Relaxed surfaces of Ni3InAs (Pbcm)

Miller indices refer to the conventional cell with roughly a = 8.2 Å, b = 6.6 Å, c = 5.0 Å. A slab's termination, or an adsorbate's site, needn't be the most stable one. Unless it was free, the lattice is the bulk crystal's, which may come from another functional.

A (100) slab with CO added as an adsorbate (As4CIn4Ni12O), relaxed in RPBE with the first 10 atoms held:
22
Lattice="5.1435 0 0 0 6.7036 0 0 0 21.0153" pbc="T T F"
Ni 1.286 3.879 6.033
Ni 3.858 6.177 6.033
As 3.858 3.703 6.152
As 1.286 6.353 6.152
Ni 0 1.676 6.296
Ni 2.572 1.676 6.296
Ni 0 5.028 7.894
Ni 2.572 5.028 7.894
In 3.858 0.67 8.488
In 1.286 2.682 8.488
In 3.857 4.01 10.027
In 1.286 6.036 10.013
Ni 2.606 1.688 10.649
Ni 5.11 1.69 10.649
As 1.287 2.968 12.215
Ni 0.014 4.98 12.191
Ni 2.559 4.984 12.19
As 3.859 0.278 12.389
Ni 1.283 0.49 12.436
Ni 3.853 2.702 12.753
C 3.858 3.077 14.493
O 3.86 3.33 15.621

A (100) slab with CO added as an adsorbate (As4CIn4Ni12O), relaxed in RPBE with the first 10 atoms held:
22
Lattice="5.1435 0 0 0 6.7036 0 0 0 21.0153" pbc="T T F"
Ni 1.286 3.879 6.033
Ni 3.858 6.177 6.033
As 3.858 3.703 6.152
As 1.286 6.353 6.152
Ni 0 1.676 6.296
Ni 2.572 1.676 6.296
Ni 0 5.028 7.894
Ni 2.572 5.028 7.894
In 3.858 0.67 8.488
In 1.286 2.682 8.488
In 3.857 4.021 10.032
In 1.285 6.032 10.04
Ni 2.59 1.677 10.612
Ni 5.123 1.677 10.613
As 1.286 2.933 12.215
As 3.856 0.394 12.4
Ni 2.582 4.985 12.399
Ni 5.128 4.984 12.404
Ni 1.284 0.488 12.457
Ni 3.854 2.813 12.564
C 3.859 4.262 13.788
O 3.855 4.46 14.957
